Relaxed structures from a DFT study of an N vacancy near the interface of SiO2 on the polar faces of GaN

They can include metastable forms and reference structures, such as a clean host or a free molecule. Learned potentials proposed many of the starting structures, and made any amorphous part.

A reaction's end (Ga79H7N74O73Si33, charge +2), relaxed in HSE06:
266
Lattice="11.4786 0 0 -0.4415 11.4701 0 0.483 -0.349 25.1699" pbc="T T T"
N 2.301 8.866 0.45
N 8.456 7.219 0.516
N 4.59 11.13 0.617
N 9.379 4.199 0.722
N 3.219 5.75 0.727
N 0.118 6.498 0.726
N 5.406 8.027 0.697
N 6.242 4.897 0.764
N 10.706 9.581 0.835
N 1.887 0.476 0.861
N 10.31 1.202 0.919
N 7.191 1.94 0.911
N 1.009 3.483 0.861
N 7.717 10.367 0.861
N 4.105 2.737 0.978
Ga 10.254 7.753 1.238
Ga 4.069 9.366 1.213
Ga 3.715 0.898 1.347
Ga 8.008 5.449 1.25
Ga 1.879 7.082 1.26
Ga 7.192 8.564 1.312
Ga 1.026 10.106 1.312
Ga 6.753 0.127 1.383
Ga 8.972 2.441 1.428
Ga 2.761 4.013 1.436
Ga 11.126 4.757 1.352
Ga 4.99 6.222 1.365
Ga 0.56 1.718 1.498
Ga 5.873 3.198 1.523
Ga 9.451 10.904 1.494
N 10.25 7.793 3.244
N 4.086 9.333 3.227
N 3.672 0.907 3.341
N 11.149 4.74 3.324
N 8.055 5.511 3.278
N 4.977 6.275 3.32
N 1.892 7.062 3.258
N 7.179 8.554 3.28
N 1.016 10.085 3.285
N 6.746 0.137 3.356
N 0.576 1.693 3.429
N 8.944 2.446 3.395
N 5.861 3.204 3.449
N 2.763 3.994 3.38
N 9.411 10.858 3.428
Ga 9.385 4.241 3.916
Ga 6.294 5.009 3.941
Ga 3.206 5.787 3.941
Ga 0.117 6.54 3.89
Ga 8.506 7.295 3.89
Ga 5.404 8.069 3.912
Ga 2.342 8.833 3.92
Ga 10.74 9.557 3.937
Ga 1.906 0.391 3.954
Ga 10.284 1.182 4.016
Ga 7.184 1.913 4.004
Ga 4.075 2.692 3.997
Ga 0.998 3.487 3.989
Ga 7.628 10.332 3.961
Ga 4.536 11.095 3.951
N 1.888 0.393 5.919
N 0.992 3.476 5.933
N 9.382 4.243 5.91
N 6.297 5.015 5.94
N 3.227 5.776 5.902
N 0.116 6.534 5.882
N 8.502 7.304 5.899
N 5.418 8.061 5.902
N 2.342 8.842 5.893
N 10.738 9.563 5.904
N 7.625 10.329 5.933
N 4.538 11.103 5.927
N 10.275 1.177 5.979
N 7.168 1.931 5.955
N 4.078 2.709 5.963
Ga 8.067 5.521 6.337
Ga 3.643 0.904 6.543
Ga 0.591 1.682 6.549
Ga 8.93 2.453 6.535
Ga 2.746 4.005 6.544
Ga 11.156 4.747 6.524
Ga 1.9 7.055 6.486
Ga 10.273 7.805 6.531
Ga 9.407 10.827 6.528
Ga 6.745 0.139 6.555
Ga 5.853 3.222 6.553
Ga 4.973 6.293 6.563
Ga 7.169 8.563 6.563
Ga 4.1 9.327 6.558
Ga 1.007 10.094 6.561
N 1.913 7.058 8.422
N 6.759 0.149 8.522
N 3.636 0.915 8.504
N 0.599 1.676 8.512
N 8.903 2.507 8.477
N 5.853 3.263 8.52
N 2.706 4.02 8.494
N 11.103 4.728 8.481
N 5 6.279 8.546
N 10.221 7.785 8.502
N 7.192 8.526 8.545
N 4.116 9.326 8.545
N 0.994 10.095 8.546
N 9.421 10.819 8.484
Ga 10.267 1.185 8.992
Ga 0.146 6.531 8.986
Ga 7.157 1.957 9.133
Ga 4.034 2.734 9.061
Ga 9.319 4.289 9.116
Ga 2.318 8.81 9.127
Ga 7.67 10.351 9.147
Ga 4.537 11.146 9.112
Ga 1.897 0.398 9.215
Ga 0.965 3.456 9.172
Ga 3.183 5.782 9.155
Ga 8.488 7.248 9.212
Ga 5.437 8.048 9.205
Ga 10.728 9.55 9.203
Ga 6.185 4.982 9.312
N 10.263 1.138 10.866
N 4.009 2.771 10.945
N 0.191 6.53 10.851
N 7.125 1.986 11.085
N 9.51 4.062 11.056
N 3.156 5.781 11.076
N 2.351 8.813 11.075
N 7.73 10.426 11.092
N 4.525 11.172 11.097
N 0.939 3.406 11.199
N 8.453 7.339 11.215
N 5.447 8.078 11.23
N 10.776 9.463 11.25
N 1.931 0.403 11.275
N 6.117 4.999 11.304
Ga 4.089 9.379 11.47
Ga 11.213 4.836 11.605
Ga 6.771 0.191 11.701
Ga 3.735 1.057 11.73
Ga 0.444 1.557 11.701
Ga 8.944 2.289 11.653
H 8.938 4.541 11.737
Ga 10.335 7.588 11.691
Ga 9.548 10.888 11.678
Ga 5.713 3.107 11.784
Ga 2.732 3.992 11.783
Ga 1.847 7.036 11.768
Ga 7.2 8.759 11.874
Ga 1.082 10.04 11.928
Ga 7.567 5.904 12.048
Ga 4.746 6.335 11.972
O 10.612 6.006 13.023
O 10.969 0.318 13.164
O 4.878 2.04 13.208
H 2.777 3.975 13.311
H 1.639 6.943 13.282
O 6.648 -0.181 13.428
O 8.96 1.964 13.423
O 8.238 5.156 13.492
O 7.382 8.935 13.67
O 1.488 9.761 13.656
O 4.82 6.39 13.786
Si 9.634 5.53 14.243
Si 9.844 0.904 14.255
Si 7.069 10.358 14.412
O 8.51 11.097 14.717
Si 4.952 2.409 14.825
O 6.06 3.614 14.873
O 3.155 8.056 14.889
O 10.158 4.212 14.954
Si 2.384 9.479 14.955
O 3.552 10.614 14.972
Si 3.931 6.663 15.132
O 9.579 6.807 15.214
O 3.501 2.903 15.32
O 2.829 5.465 15.284
O 10.607 1.656 15.454
O 5.42 1.179 15.736
O 0.987 3.494 15.679
O 6.104 10.24 15.71
Si 10.911 3.173 15.947
Si 2.497 4.017 15.932
O 7.371 5.807 15.97
Si 4.731 11.063 15.996
Si 6.777 4.286 16.172
O 1.523 9.534 16.298
Si 8.505 6.913 16.421
O 4.789 6.762 16.532
O 8.193 8.488 16.646
O 7.912 3.28 16.703
O 10.498 9.831 16.852
O 5.624 4.428 17.296
O 10.353 3.32 17.467
O 2.635 4.132 17.506
Si 0.49 9.566 17.515
Si 9.024 9.615 17.493
O 4.234 10.79 17.5
O 8.112 10.937 17.674
O 9.119 6.41 17.823
Si 5.275 5.917 17.859
Si 8.824 3.173 18.051
O 0.533 8.146 18.31
O 0.903 10.779 18.519
O 6.624 6.408 18.655
O 8.578 1.786 18.81
Si 2.755 4.856 18.928
O 4.075 5.806 18.922
Si 4.885 -0.199 19.036
Si 8.015 0.285 18.986
Si 8.152 5.941 19.046
O 9.376 9.165 19.01
O 6.428 0.246 19.139
O 8.366 4.334 19.09
O 1.467 5.786 19.212
O 4.005 1.138 19.296
Si 1 7.283 19.604
O 2.912 3.633 19.942
O 4.037 10.026 20.013
Si 1.196 -0.157 20.051
O 2.279 8.025 20.248
O 1.649 1.38 20.273
Si 3.127 2.079 20.289
O 8.156 11.056 20.33
O 8.621 6.605 20.426
Si 9.436 10.082 20.354
O 10.699 11.076 20.474
O 11.242 7.122 20.659
Si 2.874 9.36 20.939
O 1.684 10.445 21.039
Si 9.774 7.351 21.287
O 9.477 8.933 21.473
O 3.942 2.189 21.677
O 5.357 0.058 22.342
O 3.243 8.932 22.47
Si 4.826 1.488 22.81
O 9.643 6.748 22.813
O 5.729 8.97 23.425
O 4.931 4.503 23.511
O 1.127 7.655 23.531
O 9.776 2.24 23.647
O 6.029 2.257 23.588
O 11.062 4.602 23.568
O 2.333 5.045 23.575
O 8.366 4.434 23.671
O 6.968 6.571 23.665
O 7.79 -0.238 23.837
O 1.122 1.195 23.759
O 4.267 6.929 23.822
O 8.318 8.639 23.849
Si 2.296 8.707 23.781
Ga 5.606 10.711 23.774
Ga 0.773 5.905 23.922
Si 8.524 7.053 23.934
O 1.653 10.205 23.89
O 9.911 10.655 23.853
O 3.704 1.036 23.965
Ga 6.604 4.014 23.962
Ga 10.855 0.897 24.101
Si 9.794 3.779 24.06
Si 3.78 5.397 24.094
Si 5.733 7.568 24.092
Si 2.316 0.284 24.267
Si 8.445 10.172 24.257
H 1.505 3.076 25.008
H 11.132 9.36 24.99
H 7.643 1.556 25.056
H 4.671 2.406 25.132
